Relaxed structures: Fm-3m Rb2S(111) on Fm-3m Rb2Te(111)

4 cells of Rb2S(111) on 3 of Rb2Te(111), with [1-10] along [1-21]; the film is strained by −4.7% and −4.7% in the plane and +5.0% along its normal. The learned potential PET-MAD placed the film on the substrate, for up to three pairs of terminations. DFT then relaxed up to 6 Å on each side of the interface, with the rest of the substrate held and the rest of the film rigid, and the same atoms of each slab alone.

The interface (64 Rb, 20 S and 12 Te atoms), relaxed in r2SCAN+rVV10:
96
Lattice="0 10.3962 0 -9.0034 -5.1981 0 0 0 53.76" pbc="T T F"
Rb -3.003 -1.728 6.507
Rb -6.004 3.47 6.507
Rb -0.002 3.47 6.507
Te -6.004 0.004 7.688
Te -0.002 0.004 7.688
Te -3.003 5.203 7.688
Rb -5.998 -3.458 8.956
Rb -8.999 1.74 8.956
Rb -2.997 1.74 8.956
Rb -6.002 0 11.391
Rb 0 0 11.391
Rb -3.001 5.198 11.391
Te -6.002 -3.465 12.616
Te -3.001 1.733 12.616
Te 0 6.931 12.616
Rb -3.001 -1.733 13.841
Rb -6.002 3.465 13.841
Rb 0 3.465 13.841
Rb -6.002 -3.465 16.291
Rb -3.001 1.733 16.291
Rb 0 6.931 16.291
Te -3.001 -1.733 17.517
Te -6.002 3.465 17.517
Te 0 3.465 17.517
Rb -6.002 0 18.742
Rb 0 0 18.742
Rb -3.001 5.198 18.742
Rb -6.019 3.457 21.099
Rb -3.014 -1.739 21.209
Rb 0 3.449 21.224
Te -6.066 -0.019 22.413
Te 0 0.036 22.424
Te -2.969 5.149 22.397
Rb -3.261 1.727 23.665
Rb -8.92 1.93 23.684
Rb -5.87 6.685 23.694
Rb -6.074 3.415 25.838
Rb -6.207 -1.275 25.962
Rb -1.099 0.67 25.987
Rb -1.917 5.677 25.968
S -4.302 1 27.089
S -4.859 6.172 27.063
S -0.048 8.284 27.085
S -0.076 3.413 27.352
Rb -3.073 8.617 28.286
Rb -7.458 0.767 28.512
Rb -3.096 3.548 28.5
Rb -7.66 5.94 28.496
Rb -4.519 0.827 30.578
Rb -4.599 6.064 30.579
Rb -0.093 8.576 30.578
Rb -0.072 3.42 30.652
S -7.573 0.823 31.855
S -3.071 3.422 31.855
S -7.573 6.021 31.855
S -3.071 8.62 31.855
Rb -6.072 -1.777 33.098
Rb -1.57 0.822 33.098
Rb -6.072 3.421 33.098
Rb -1.57 6.02 33.098
Rb -7.57 0.823 35.292
Rb -3.068 3.422 35.292
Rb -7.57 6.021 35.292
Rb -3.068 8.62 35.292
S -6.073 -1.776 36.531
S -1.571 0.823 36.531
S -6.073 3.422 36.531
S -1.571 6.021 36.531
Rb -4.572 0.822 37.774
Rb -0.07 3.421 37.774
Rb -4.572 6.02 37.774
Rb -0.07 8.619 37.774
Rb -6.069 -1.776 39.968
Rb -1.568 0.823 39.968
Rb -6.069 3.422 39.968
Rb -1.568 6.021 39.968
S -4.572 0.823 41.207
S -0.07 3.422 41.207
S -4.572 6.021 41.207
S -0.07 8.62 41.207
Rb -7.573 0.822 42.45
Rb -3.071 3.421 42.45
Rb -7.573 6.02 42.45
Rb -3.071 8.619 42.45
Rb -4.567 0.825 44.631
Rb -0.065 3.424 44.631
Rb -4.567 6.023 44.631
Rb -0.065 8.622 44.631
S -7.568 -4.369 45.903
S -3.067 -1.77 45.903
S -7.568 0.829 45.903
S -3.067 3.428 45.903
Rb -6.07 -1.776 47.24
Rb -1.568 0.823 47.24
Rb -6.07 3.422 47.24
Rb -1.568 6.021 47.24

The strained slab of Fm-3m Rb2S(111) alone (40 Rb and 20 S atoms), relaxed in r2SCAN+rVV10:
60
Lattice="0 10.3962 0 -9.0034 -5.1981 0 0 0 34.56" pbc="T T F"
Rb -6.079 -1.774 6.633
Rb -1.577 0.825 6.633
Rb -6.079 3.424 6.633
Rb -1.577 6.023 6.633
S -4.578 0.825 7.9
S -0.076 3.424 7.9
S -4.578 6.023 7.9
S -0.076 8.622 7.9
Rb -7.579 -4.374 9.179
Rb -3.077 -1.775 9.179
Rb -7.579 0.824 9.179
Rb -3.077 3.423 9.179
Rb -4.575 0.825 11.342
Rb -0.073 3.424 11.342
Rb -4.575 6.023 11.342
Rb -0.073 8.622 11.342
S -7.575 -4.373 12.601
S -3.074 -1.774 12.601
S -7.575 0.825 12.601
S -3.074 3.424 12.601
Rb -6.074 -1.775 13.844
Rb -1.573 0.824 13.844
Rb -6.074 3.423 13.844
Rb -1.573 6.022 13.844
Rb -7.572 0.825 16.039
Rb -3.071 3.424 16.039
Rb -7.572 6.023 16.039
Rb -3.071 8.622 16.039
S -6.075 -1.774 17.277
S -1.573 0.825 17.277
S -6.075 3.424 17.277
S -1.573 6.023 17.277
Rb -4.574 0.824 18.52
Rb -0.072 3.423 18.52
Rb -4.574 6.022 18.52
Rb -0.072 8.621 18.52
Rb -6.072 -1.774 20.715
Rb -1.57 0.825 20.715
Rb -6.072 3.424 20.715
Rb -1.57 6.023 20.715
S -4.574 0.825 21.953
S -0.073 3.424 21.953
S -4.574 6.023 21.953
S -0.073 8.622 21.953
Rb -7.575 -4.374 23.196
Rb -7.575 0.824 23.196
Rb -3.073 3.423 23.196
Rb -3.073 8.621 23.196
Rb -4.569 0.826 25.377
Rb -0.068 3.425 25.377
Rb -4.569 6.024 25.377
Rb -0.068 8.623 25.377
S -7.571 -4.368 26.649
S -3.069 -1.769 26.649
S -7.571 0.83 26.649
S -3.069 3.429 26.649
Rb -6.072 -1.774 27.986
Rb -1.57 0.825 27.986
Rb -6.072 3.424 27.986
Rb -1.57 6.023 27.986
